Relaxed structures from a DFT study of interstitial N at the metastable form of the coincidence interface of Al-terminated θ-CuAl2(001) with N-terminated WC-type TaN(0001)

They can include metastable forms and reference structures, such as a clean host or a free molecule. Learned potentials proposed many of the starting structures, and made any amorphous part.

A periodic cell (Al70Cu35N61Ta45), relaxed in r2SCAN with the first 48 atoms held:
211
Lattice="6.0007 6.0007 0 -12.0015 6.0007 0 1.5466 -1.2578 23.6513" pbc="T T T"
Al -7.892 7.924 0.047
Al -6.105 5.568 0.12
Cu -2.652 1.959 0.206
Cu -4.352 3.866 0.343
Cu -5.018 10.538 0.312
Cu 1.978 3.51 0.372
Ta -8.828 6.54 19.531
Ta 0.406 1.334 19.592
Ta -2.414 2.139 19.618
Ta -5.202 2.934 19.637
Ta 2.379 3.336 19.554
Ta -8.042 3.743 19.617
Ta -0.398 4.147 19.63
Ta 4.409 5.306 19.619
Ta -6.038 5.78 19.596
Ta 1.585 6.112 19.632
Ta -4.007 7.711 19.58
Ta -6.847 8.548 19.637
Ta -4.772 10.523 19.595
Ta -3.206 4.921 19.688
Ta -1.187 6.921 19.667
N 3.502 2.132 20.94
N -4.922 4.561 20.943
N -5.625 7.399 20.919
N 1.612 0.13 20.959
N -1.195 0.928 21.035
N -3.982 1.686 20.997
N 0.813 2.938 20.982
N -1.954 3.702 20.976
N 5.672 4.163 21.024
N 2.797 4.888 21.023
N -7.68 5.395 20.961
N 0.007 5.747 20.972
N -2.795 6.582 20.977
N -3.623 9.255 21.001
N -0.79 8.56 21.191
Al 0.096 -0.261 22.008
Al -0.747 2.615 22.022
Al -6.528 4.344 21.976
Al 3.145 6.457 22.017
Al -2.45 8.074 22.05
Al -5.279 8.895 21.996
Al 3.174 0.556 22.096
Al 2.391 3.307 22.133
Cu -4.434 6.116 22.146
Al 0.831 8.003 22.429
Cu -2.296 4.646 22.769
Al 0.194 5.395 22.819
Cu -0.276 2.609 0.243
Cu 0.591 7.702 0.612
Cu 4.334 4.409 0.688
Cu -1.98 4.708 0.659
Cu -8.53 5.206 0.705
Cu -5.402 8.008 0.731
Al -10.385 6.845 1.013
Al 2.296 5.935 1.405
Al -3.278 8.971 1.639
Al -3.914 6.07 1.696
Al -1.078 0.728 1.792
Al -1.303 7.006 2.048
Al 0.142 4.332 2.089
Al -5.943 3.847 2.247
Al -3.083 2.777 2.322
Al -7.171 6.765 2.302
Al -8.898 8.786 2.404
Al -5.973 9.942 2.422
Cu 0.8 1.983 3.02
Cu -8.114 4.653 3.119
Cu -2.129 4.902 3.121
Cu 3.901 4.905 3.226
Cu -5.081 7.747 3.161
Cu 0.846 7.662 3.159
Al -9.238 6.765 4.266
Al -1.173 2.83 4.356
Al 5.921 5.834 4.408
Al -3.096 6.866 4.397
Al 2.896 6.853 4.43
Al -4.16 9.845 4.401
Al -4.229 3.852 4.463
Al 1.794 3.956 4.524
Al -6.077 5.708 4.486
Al -0.132 5.784 4.53
Al -7.263 8.71 4.508
Al -1.184 8.726 4.478
Cu 0.862 1.842 5.543
Cu -8.206 4.845 5.512
Cu -2.176 4.843 5.533
Cu -5.132 7.817 5.533
Cu 0.84 7.8 5.682
Cu 3.863 4.891 5.758
Al -1.19 1.055 6.612
Al -6.139 9.818 6.644
Al 2.922 2.719 6.708
Al -3.129 2.908 6.696
Al -4.214 5.772 6.708
Al -0.185 3.739 6.827
Al -6.199 3.875 6.771
Al 1.73 5.683 6.785
Al -10.285 5.871 6.779
Al -1.239 6.829 6.82
Al -7.183 6.866 6.759
Al -3.119 8.804 6.784
Cu -8.248 4.836 7.903
Cu -2.153 4.801 8.029
Cu -5.123 7.923 7.968
Al 0.971 7.864 8.261
Al 3.898 5.51 8.499
Cu -4.381 4.137 8.764
Al 0.268 1.53 8.944
Cu -2.281 2.136 8.934
Cu -7.208 8.401 9.049
Al -5.396 10.543 8.996
Al 2.16 3.418 9.096
Al -6.184 5.82 9.073
Al -9.071 6.734 9.066
Al -3.353 6.653 9.091
Cu -6.861 3.252 9.198
Cu -0.286 4.012 9.332
Cu 1.654 5.891 9.338
Cu -0.886 6.614 9.33
Cu -3.409 9.172 9.357
N 4.941 4.992 9.945
Al -0.895 2.589 11.247
Al 4.062 3.734 11.156
Al -9.216 4.918 11.209
Al 3.098 6.649 11.225
Al -7.239 6.956 11.234
Al -2.269 8.027 11.204
Al -5.143 8.897 11.25
Al -0.039 -0.204 11.296
Al 1.966 1.735 11.282
Al -6.349 4.148 11.333
Al 1.191 4.53 11.321
Al -1.569 5.245 11.261
Al 0.452 7.289 11.275
Al -4.415 6.049 11.352
N -1.232 0.936 12.296
N 2.842 4.909 12.303
N -7.631 5.321 12.317
N -10.415 6.115 12.341
N -5.596 7.335 12.307
N -8.403 8.124 12.333
N -6.367 10.095 12.337
N 0.802 2.91 12.36
N -1.946 3.743 12.404
N -4.862 4.574 12.417
N 0.008 5.712 12.4
N -2.778 6.508 12.355
N 1.967 7.673 12.397
N -0.782 8.505 12.352
N -3.585 9.317 12.378
Ta 0.386 1.328 13.81
Ta -2.425 2.142 13.773
Ta -5.186 2.925 13.787
Ta 2.409 3.321 13.802
Ta -0.396 4.12 13.835
Ta -3.202 4.905 13.789
Ta 4.395 5.324 13.789
Ta -6.016 5.734 13.818
Ta 1.605 6.117 13.827
Ta -8.81 6.521 13.801
Ta -1.196 6.916 13.834
Ta -3.992 7.722 13.814
Ta -6.799 8.527 13.801
Ta -2.005 9.718 13.812
Ta -4.801 10.519 13.807
N 1.588 0.125 15.236
N -1.216 0.93 15.236
N -4.007 1.73 15.246
N 3.596 2.127 15.232
N 0.796 2.923 15.247
N -2.011 3.728 15.249
N 5.596 4.127 15.237
N -4.808 4.529 15.245
N 2.805 4.927 15.242
N -7.614 5.323 15.244
N -5.604 7.333 15.247
N -3.604 9.325 15.246
N -0.007 5.732 15.273
N -2.805 6.519 15.257
N -0.8 8.528 15.255
Ta 0.388 1.326 16.695
Ta -2.407 2.128 16.708
Ta -5.205 2.928 16.718
Ta 2.396 3.329 16.69
Ta -8 3.72 16.709
Ta -0.408 4.128 16.721
Ta -3.206 4.924 16.726
Ta 4.398 5.329 16.702
Ta -6.004 5.727 16.705
Ta 1.597 6.131 16.719
Ta -8.807 6.524 16.682
Ta -1.202 6.927 16.731
Ta -4.001 7.719 16.706
Ta -6.804 8.529 16.7
Ta -4.806 10.524 16.699
N 1.58 0.132 18.11
N -1.211 0.928 18.13
N 3.589 2.138 18.105
N 0.787 2.928 18.119
N 5.593 4.132 18.135
N 2.802 4.936 18.13
N -7.614 5.331 18.12
N -5.624 7.345 18.121
N -3.605 9.327 18.126
N -4.011 1.736 18.152
N -2.016 3.733 18.159
N -4.811 4.534 18.159
N -0.008 5.738 18.157
N -2.799 6.514 18.161
N -0.805 8.536 18.157

A periodic cell (Al70Cu35N61Ta45), relaxed in r2SCAN with the first 48 atoms held:
211
Lattice="6.0007 6.0007 0 -12.0015 6.0007 0 1.5466 -1.2578 23.6513" pbc="T T T"
Al -7.892 7.924 0.047
Al -6.105 5.568 0.12
Cu -2.652 1.959 0.206
Cu -4.352 3.866 0.343
Cu -5.018 10.538 0.312
Cu 1.978 3.51 0.372
Ta -8.828 6.54 19.531
Ta 0.406 1.334 19.592
Ta -2.414 2.139 19.618
Ta -5.202 2.934 19.637
Ta 2.379 3.336 19.554
Ta -8.042 3.743 19.617
Ta -0.398 4.147 19.63
Ta 4.409 5.306 19.619
Ta -6.038 5.78 19.596
Ta 1.585 6.112 19.632
Ta -4.007 7.711 19.58
Ta -6.847 8.548 19.637
Ta -4.772 10.523 19.595
Ta -3.206 4.921 19.688
Ta -1.187 6.921 19.667
N 3.502 2.132 20.94
N -4.922 4.561 20.943
N -5.625 7.399 20.919
N 1.612 0.13 20.959
N -1.195 0.928 21.035
N -3.982 1.686 20.997
N 0.813 2.938 20.982
N -1.954 3.702 20.976
N 5.672 4.163 21.024
N 2.797 4.888 21.023
N -7.68 5.395 20.961
N 0.007 5.747 20.972
N -2.795 6.582 20.977
N -3.623 9.255 21.001
N -0.79 8.56 21.191
Al 0.096 -0.261 22.008
Al -0.747 2.615 22.022
Al -6.528 4.344 21.976
Al 3.145 6.457 22.017
Al -2.45 8.074 22.05
Al -5.279 8.895 21.996
Al 3.174 0.556 22.096
Al 2.391 3.307 22.133
Cu -4.434 6.116 22.146
Al 0.831 8.003 22.429
Cu -2.296 4.646 22.769
Al 0.194 5.395 22.819
Cu -0.268 2.616 0.262
Cu 0.595 7.691 0.612
Cu 4.343 4.41 0.691
Cu -1.985 4.71 0.66
Cu -8.533 5.175 0.672
Cu -5.412 7.997 0.735
Al -10.364 6.833 1.002
Al 2.314 5.939 1.389
Al -3.283 8.939 1.605
Al -3.93 6.054 1.712
Al -1.071 0.729 1.771
Al -1.321 6.991 2.044
Al 0.134 4.377 2.083
Al -5.927 3.797 2.23
Al -3.11 2.766 2.311
Al -7.174 6.757 2.279
Al -8.867 8.792 2.392
Al -5.963 9.932 2.421
Cu 0.791 2.02 2.949
Cu -8.107 4.613 3.046
Cu -2.145 4.89 3.126
Cu 3.915 4.912 3.206
Cu 0.833 7.614 3.161
Cu -5.098 7.74 3.174
Al -9.234 6.755 4.135
Al -1.202 2.814 4.338
Al -6.038 5.662 4.402
Al 5.915 5.806 4.415
Al -3.132 6.843 4.412
Al 2.876 6.834 4.433
Al -4.152 9.804 4.391
Al -4.231 3.795 4.461
Al 1.761 3.972 4.48
Al -1.199 8.681 4.455
Al -0.156 5.768 4.557
Al -7.259 8.743 4.556
Cu -8.171 4.787 5.417
Cu 0.803 1.849 5.463
Cu -2.196 4.817 5.54
Cu -5.184 7.803 5.559
Cu 3.859 4.826 5.698
Cu 0.817 7.766 5.695
Al -10.173 5.868 6.489
Al -1.271 1 6.59
Al 2.809 2.68 6.621
Al -7.242 6.766 6.566
Al -3.16 2.887 6.716
Al -4.258 5.742 6.714
Al -6.214 3.842 6.76
Al -0.173 3.76 6.807
Al -1.308 6.873 6.811
Al -3.235 8.79 6.815
Al -6.123 9.95 6.843
Al 1.865 5.691 6.854
Cu -8.274 4.834 7.823
Cu -2.174 4.86 7.994
Cu -5.383 7.834 7.988
Al 0.88 7.831 8.262
Cu -4.306 4.038 8.786
Al 4.127 5.469 8.755
Al 0.033 1.667 8.903
Al -7.964 7.791 8.873
Cu -2.476 2.003 8.975
Al 2.03 3.568 8.997
Al -10.266 5.69 9.039
Al -6.094 5.662 9.052
Al -3.422 6.739 9.057
Cu -1.002 9.246 9.201
Cu -0.958 6.63 9.34
Cu -3.67 9.274 9.322
Cu -6.318 9.702 9.341
Cu -0.373 4.083 9.351
Cu 1.751 5.956 9.374
N -8.847 6.579 10.132
Al 2.017 1.724 11.198
Al 3.994 3.715 11.209
Al 5.954 5.74 11.207
Al -2.295 8.056 11.179
Al -0.89 2.61 11.282
Al -6.325 4.117 11.333
Al 1.177 4.529 11.316
Al -9.139 4.923 11.256
Al -1.582 5.264 11.283
Al -4.426 6.058 11.346
Al 3.112 6.611 11.28
Al -7.227 6.874 11.269
Al 0.46 7.278 11.269
Al -5.163 8.928 11.316
N -1.216 0.928 12.282
N 0.81 2.903 12.338
N 2.825 4.903 12.333
N -10.418 6.113 12.319
N -2.786 6.517 12.347
N -5.601 7.34 12.315
N -8.384 8.135 12.343
N -1.952 3.749 12.412
N 5.607 4.14 12.364
N -4.857 4.576 12.423
N -7.601 5.301 12.35
N 0.007 5.712 12.401
N 1.969 7.67 12.408
N -0.781 8.501 12.351
N -3.577 9.321 12.374
Ta 0.391 1.325 13.792
Ta -2.425 2.143 13.78
Ta -5.184 2.924 13.793
Ta 2.406 3.319 13.808
Ta -0.397 4.121 13.839
Ta -3.203 4.908 13.792
Ta 4.397 5.331 13.805
Ta -6.01 5.734 13.829
Ta 1.601 6.116 13.836
Ta -8.809 6.528 13.797
Ta -1.197 6.919 13.833
Ta -3.992 7.726 13.819
Ta -6.801 8.536 13.808
Ta -1.998 9.716 13.822
Ta -4.802 10.533 13.809
N 1.59 0.13 15.232
N -1.213 0.933 15.237
N 3.598 2.131 15.235
N 0.795 2.922 15.244
N 5.596 4.134 15.243
N -4.806 4.529 15.249
N 2.803 4.927 15.249
N -7.612 5.325 15.248
N -3.602 9.328 15.249
N -4.007 1.731 15.251
N -2.011 3.729 15.252
N -0.009 5.733 15.275
N -2.805 6.522 15.258
N -5.602 7.338 15.251
N -0.799 8.528 15.258
Ta 0.389 1.327 16.692
Ta -2.406 2.129 16.71
Ta -5.205 2.929 16.721
Ta 2.395 3.33 16.692
Ta -7.999 3.722 16.712
Ta -0.408 4.129 16.722
Ta -3.205 4.926 16.728
Ta 4.398 5.332 16.706
Ta -6.003 5.728 16.709
Ta 1.597 6.131 16.723
Ta -8.807 6.526 16.683
Ta -1.202 6.927 16.733
Ta -4 7.721 16.708
Ta -6.803 8.531 16.704
Ta -4.804 10.526 16.7
N 1.58 0.133 18.109
N -1.21 0.929 18.131
N 3.589 2.139 18.106
N 0.787 2.928 18.119
N 5.594 4.133 18.137
N 2.802 4.936 18.132
N -7.614 5.332 18.121
N -5.624 7.346 18.122
N -3.605 9.329 18.127
N -4.011 1.737 18.154
N -2.016 3.734 18.16
N -4.811 4.534 18.16
N -0.009 5.738 18.158
N -2.799 6.515 18.161
N -0.805 8.536 18.158

A periodic cell (Al70Cu35N61Ta45), relaxed in r2SCAN with the first 48 atoms held:
211
Lattice="6.0007 6.0007 0 -12.0015 6.0007 0 1.5466 -1.2578 23.6513" pbc="T T T"
Al -7.892 7.924 0.047
Al -6.105 5.568 0.12
Cu -2.652 1.959 0.206
Cu -4.352 3.866 0.343
Cu -5.018 10.538 0.312
Cu 1.978 3.51 0.372
Ta -8.828 6.54 19.531
Ta 0.406 1.334 19.592
Ta -2.414 2.139 19.618
Ta -5.202 2.934 19.637
Ta 2.379 3.336 19.554
Ta -8.042 3.743 19.617
Ta -0.398 4.147 19.63
Ta 4.409 5.306 19.619
Ta -6.038 5.78 19.596
Ta 1.585 6.112 19.632
Ta -4.007 7.711 19.58
Ta -6.847 8.548 19.637
Ta -4.772 10.523 19.595
Ta -3.206 4.921 19.688
Ta -1.187 6.921 19.667
N 3.502 2.132 20.94
N -4.922 4.561 20.943
N -5.625 7.399 20.919
N 1.612 0.13 20.959
N -1.195 0.928 21.035
N -3.982 1.686 20.997
N 0.813 2.938 20.982
N -1.954 3.702 20.976
N 5.672 4.163 21.024
N 2.797 4.888 21.023
N -7.68 5.395 20.961
N 0.007 5.747 20.972
N -2.795 6.582 20.977
N -3.623 9.255 21.001
N -0.79 8.56 21.191
Al 0.096 -0.261 22.008
Al -0.747 2.615 22.022
Al -6.528 4.344 21.976
Al 3.145 6.457 22.017
Al -2.45 8.074 22.05
Al -5.279 8.895 21.996
Al 3.174 0.556 22.096
Al 2.391 3.307 22.133
Cu -4.434 6.116 22.146
Al 0.831 8.003 22.429
Cu -2.296 4.646 22.769
Al 0.194 5.395 22.819
Cu -0.265 2.603 0.247
Cu 0.586 7.694 0.606
Cu 4.328 4.384 0.675
Cu -1.973 4.687 0.662
Cu -8.524 5.148 0.677
Cu -5.401 7.973 0.732
Al -10.346 6.824 0.995
Al 2.295 5.926 1.354
Al -3.279 8.917 1.612
Al -1.053 0.676 1.707
Al -3.912 6.042 1.701
Al -1.304 6.95 2.044
Al 0.134 4.304 2.111
Al -5.93 3.784 2.235
Al -3.099 2.731 2.325
Al -7.187 6.721 2.287
Al -8.895 8.736 2.392
Al -5.986 9.871 2.395
Cu 0.787 1.942 2.974
Cu -8.111 4.583 3.07
Cu -2.14 4.852 3.126
Cu 3.889 4.874 3.148
Cu 0.84 7.578 3.149
Cu -5.101 7.687 3.172
Al -9.252 6.701 4.198
Al 5.893 5.787 4.345
Al -1.188 2.752 4.353
Al -3.113 6.806 4.403
Al 2.888 6.795 4.42
Al -4.167 9.773 4.356
Al -4.237 3.772 4.474
Al 1.733 3.896 4.472
Al -6.079 5.635 4.459
Al -7.248 8.637 4.496
Al -1.187 8.653 4.464
Al -0.135 5.725 4.553
Cu 0.815 1.757 5.512
Cu -8.202 4.764 5.457
Cu -2.174 4.769 5.531
Cu 3.856 4.778 5.591
Cu -5.157 7.765 5.556
Cu 0.842 7.717 5.681
Al 2.874 2.695 6.579
Al -10.291 5.708 6.564
Al -1.225 0.849 6.667
Al -3.09 2.791 6.673
Al -4.224 5.7 6.699
Al -7.186 6.782 6.713
Al -3.176 8.749 6.745
Al -0.147 3.664 6.815
Al -6.209 3.805 6.754
Al -1.251 6.786 6.817
Al -6.265 9.779 6.777
Al 1.93 5.612 6.867
Cu -8.282 4.769 7.877
Cu -2.127 4.744 7.979
Cu -5.178 7.825 8
Al 0.955 7.781 8.232
Al -9.091 7.008 8.586
Cu -4.325 4.025 8.707
Cu -2.337 2.01 8.937
Al -5.015 10.652 8.909
Al 0.202 1.508 8.98
Al 2.185 3.527 9.038
Al 4.236 5.409 8.971
Al -6.115 5.708 9.059
Al -3.364 6.525 9.101
Cu -6.802 3.235 9.21
Cu -7.007 8.945 9.19
Cu -0.301 4.023 9.334
Cu -0.91 6.605 9.328
Cu -3.306 8.994 9.292
Cu 1.769 5.909 9.367
N -8.783 6.502 10.277
Al 2.038 1.683 11.231
Al -9.185 4.931 11.203
Al 5.954 5.791 11.243
Al -7.234 6.959 11.217
Al -2.285 8.043 11.232
Al -5.209 8.95 11.18
Al -0.865 2.598 11.282
Al 3.995 3.74 11.271
Al 1.177 4.524 11.325
Al -1.581 5.255 11.276
Al 3.135 6.601 11.279
Al 0.476 7.295 11.262
Al -6.346 4.153 11.358
Al -4.441 6.07 11.367
N -1.222 0.95 12.324
N 5.606 4.152 12.328
N -5.601 7.363 12.304
N -3.598 9.331 12.341
N 1.565 0.124 12.359
N 3.602 2.156 12.382
N 0.813 2.91 12.359
N -1.947 3.751 12.408
N -4.857 4.58 12.428
N 2.813 4.915 12.359
N -7.603 5.308 12.366
N 0.007 5.72 12.399
N -2.786 6.52 12.356
N 1.976 7.673 12.403
N -0.777 8.509 12.354
Ta 0.388 1.334 13.81
Ta -2.426 2.153 13.783
Ta -5.185 2.93 13.793
Ta 2.402 3.327 13.823
Ta -8.006 3.726 13.815
Ta -0.398 4.129 13.842
Ta -3.205 4.916 13.793
Ta 4.393 5.342 13.815
Ta -6.017 5.743 13.825
Ta 1.599 6.124 13.838
Ta -8.809 6.531 13.799
Ta -1.198 6.926 13.835
Ta -4 7.74 13.806
Ta -6.801 8.544 13.803
Ta -4.807 10.537 13.8
N 1.588 0.132 15.238
N -1.216 0.941 15.248
N 3.597 2.136 15.241
N 5.595 4.139 15.244
N -4.808 4.536 15.25
N -7.613 5.328 15.248
N -5.604 7.345 15.248
N -3.607 9.334 15.245
N -4.009 1.737 15.255
N 0.792 2.93 15.257
N -2.013 3.737 15.256
N 2.8 4.935 15.259
N -0.011 5.74 15.279
N -2.808 6.529 15.258
N -0.802 8.534 15.258
Ta 0.388 1.331 16.698
Ta -2.409 2.134 16.713
Ta -5.207 2.933 16.721
Ta 2.394 3.334 16.697
Ta -8.001 3.725 16.709
Ta -0.41 4.134 16.724
Ta -3.207 4.931 16.727
Ta 4.397 5.335 16.709
Ta -6.004 5.732 16.707
Ta 1.595 6.136 16.724
Ta -8.808 6.529 16.683
Ta -1.204 6.932 16.733
Ta -4.002 7.726 16.704
Ta -6.804 8.535 16.703
Ta -4.806 10.529 16.698
N 1.58 0.134 18.111
N -1.211 0.932 18.134
N 3.589 2.141 18.108
N 0.786 2.931 18.123
N 5.593 4.135 18.138
N 2.801 4.939 18.135
N -7.614 5.333 18.122
N -5.624 7.348 18.123
N -3.605 9.33 18.127
N -4.012 1.74 18.156
N -2.017 3.737 18.162
N -4.812 4.537 18.162
N -0.01 5.74 18.16
N -2.8 6.518 18.162
N -0.806 8.539 18.159

A slab (Al70Cu35N61Ta45), relaxed in r2SCAN with the first 48 atoms held:
211
Lattice="6.0007 6.0007 0 -12.0015 6.0007 0 0 0 35.68" pbc="T T F"
Ta 0.406 1.334 13.439
Ta 2.379 3.336 13.401
Ta -6.038 5.78 13.444
Ta -8.828 6.54 13.379
Ta -4.007 7.711 13.428
Ta -4.772 10.523 13.443
Ta -2.414 2.139 13.466
Ta -5.202 2.934 13.484
Ta -0.398 4.147 13.478
Ta -3.206 4.921 13.535
Ta 4.409 5.306 13.467
Ta 1.585 6.112 13.48
Ta -1.187 6.921 13.515
Ta -6.847 8.548 13.485
Ta -2.041 9.744 13.464
N 0.813 2.938 14.83
N -1.954 3.702 14.824
N -4.922 4.561 14.791
N -7.68 5.395 14.809
N 0.007 5.747 14.82
N -10.389 6.131 14.807
N -2.795 6.582 14.825
N -5.625 7.399 14.766
N 2.019 7.687 14.844
N -8.499 8.133 14.788
N -3.623 9.255 14.849
N -1.195 0.928 14.883
N 2.797 4.888 14.87
N -6.329 10.164 14.871
N -0.79 8.56 15.039
Al -6.528 4.344 15.823
Al -5.279 8.895 15.844
Al -0.747 2.615 15.869
Al 3.145 6.457 15.865
Al -8.827 6.557 15.943
Al -2.45 8.074 15.897
Al -5.905 11.74 15.856
Al 2.391 3.307 15.981
Cu -4.434 6.116 15.994
Al 0.831 8.003 16.276
Cu -2.296 4.646 16.617
Al 0.194 5.395 16.667
Al -6.345 6.666 17.546
Al -4.558 4.31 17.619
Cu -1.106 0.701 17.705
Cu -2.805 2.608 17.842
Cu -3.472 9.281 17.811
Cu -8.476 8.254 17.87
N -1.285 1.008 6.515
N 0.716 3.008 6.51
N -2.081 3.806 6.535
N -4.876 4.602 6.535
N 2.718 5.011 6.513
N -7.678 5.402 6.508
N -0.08 5.806 6.534
N -10.485 6.207 6.499
N -2.877 6.602 6.536
N -5.68 7.405 6.512
N 1.92 7.806 6.533
N -8.482 8.209 6.498
N -0.877 8.601 6.533
N -3.679 9.405 6.512
N -6.485 10.209 6.506
Ta 0.368 1.355 7.564
Ta -2.43 2.154 7.592
Ta -5.227 2.952 7.6
Ta 2.369 3.357 7.561
Ta -0.429 4.154 7.589
Ta -3.226 4.951 7.605
Ta 4.369 5.357 7.573
Ta -6.029 5.753 7.578
Ta 1.571 6.155 7.591
Ta -8.831 6.555 7.553
Ta -1.226 6.951 7.602
Ta -4.029 7.754 7.579
Ta -6.83 8.556 7.566
Ta -2.028 9.753 7.578
Ta -4.831 10.555 7.564
N -1.212 0.933 9.141
N 0.786 2.935 9.135
N 2.791 4.938 9.139
N -7.603 5.325 9.136
N -10.412 6.129 9.124
N -5.606 7.33 9.14
N -8.407 8.135 9.124
N -3.603 9.326 9.14
N -6.409 10.132 9.134
N -2.01 3.733 9.162
N -4.803 4.528 9.163
N -0.008 5.734 9.161
N -2.801 6.525 9.165
N 1.991 7.733 9.161
N -0.803 8.527 9.162
Ta 0.387 1.331 10.541
Ta 2.391 3.334 10.535
Ta -8.81 6.53 10.524
Ta -6.809 8.534 10.547
Ta -4.809 10.529 10.542
Ta -2.409 2.132 10.571
Ta -5.208 2.931 10.581
Ta -0.411 4.133 10.568
Ta -3.208 4.929 10.588
Ta 4.394 5.333 10.554
Ta -6.007 5.731 10.555
Ta 1.593 6.134 10.569
Ta -1.205 6.93 10.585
Ta -4.006 7.725 10.554
Ta -2.004 9.727 10.557
N -1.21 0.93 11.993
N 0.785 2.931 11.978
N -2.016 3.737 12.025
N -4.814 4.538 12.027
N 2.799 4.939 11.992
N -7.615 5.333 11.98
N -0.01 5.74 12.019
N -10.423 6.135 11.968
N -2.799 6.519 12.026
N -5.626 7.348 11.982
N 1.987 7.739 12.019
N -8.414 8.142 11.964
N -0.809 8.538 12.023
N -3.607 9.33 11.986
N -6.409 10.135 11.997
Cu 1.277 1.35 17.745
Cu 2.129 6.438 18.109
Cu -0.418 3.429 18.18
Cu -6.978 3.926 18.193
Cu -3.813 6.713 18.222
Cu -6.122 9.157 18.181
Al -8.828 5.576 18.488
Al 3.839 4.667 18.888
Al -2.358 4.772 19.215
Al -1.714 7.692 19.155
Al -5.533 11.468 19.294
Al 1.694 3.042 19.639
Al 0.254 5.698 19.567
Al -1.556 1.496 19.829
Al -4.356 2.516 19.756
Al -5.599 5.487 19.795
Al -7.338 7.492 19.891
Al -4.442 8.592 19.886
Cu -9.637 6.681 20.507
Cu -6.511 3.355 20.61
Cu -0.573 3.601 20.666
Cu 2.406 6.302 20.675
Cu -3.512 6.436 20.687
Cu -6.537 9.606 20.689
Al -7.665 5.439 21.704
Al -2.586 8.561 21.823
Al 0.38 1.503 21.859
Al 4.454 5.523 21.925
Al -1.527 5.551 21.927
Al -4.507 10.515 21.855
Al -2.657 2.506 22.008
Al -4.483 4.378 21.968
Al -5.663 7.371 22.002
Al 0.41 7.409 21.99
Al -8.665 8.615 22.01
Al 1.433 4.464 22.09
Cu -6.59 3.532 23.033
Cu -0.598 3.536 23.1
Cu -9.598 6.492 23.059
Cu -3.566 6.495 23.08
Cu 2.403 6.44 23.235
Cu -6.551 9.498 23.164
Al -8.619 4.517 24.126
Al -7.51 7.338 24.134
Al -1.598 7.55 24.101
Al -5.684 11.643 24.078
Al -1.532 1.55 24.192
Al -4.578 8.523 24.206
Al 1.422 2.433 24.283
Al -4.599 2.549 24.328
Al -2.638 4.432 24.256
Al -5.535 5.497 24.27
Al 3.459 4.289 24.365
Al 0.248 5.574 24.405
Cu -6.669 3.504 25.532
Cu -0.5 3.451 25.571
Cu -3.506 6.595 25.572
Al 2.554 6.435 25.715
Al -10.008 6.151 26.2
Cu -2.693 2.696 26.34
Al -3.145 9.122 26.286
Al -6.131 10.152 26.257
Cu -0.496 0.884 26.36
Al -7.28 5.665 26.427
Cu -1.185 7.263 26.455
Cu -5.6 7.588 26.469
Al -8.146 8.226 26.53
Al -4.584 4.51 26.682
Cu 1.468 2.682 26.817
Al -1.919 5.069 26.78
Cu 3.372 4.571 26.94
Cu 1.022 8.013 26.859
Cu 0.685 5.248 26.956
Al -0.658 3.252 28.16
Al -3.313 7.171 28.156
N -3.007 9.078 28.209
Al -1.087 9.261 28.151
Al -4.353 10.414 28.434
Al 2.357 6.471 28.474
Al 0.897 1.099 28.732
Al 4.912 5.395 28.707
Al -5.719 5.883 28.742
Al -8.41 6.531 28.748
Al -6.499 8.605 28.68
Al -0.462 6.474 28.826
Al 2.819 3.149 28.953
Al -4.65 3 29.158
Al -2.78 4.811 29.294
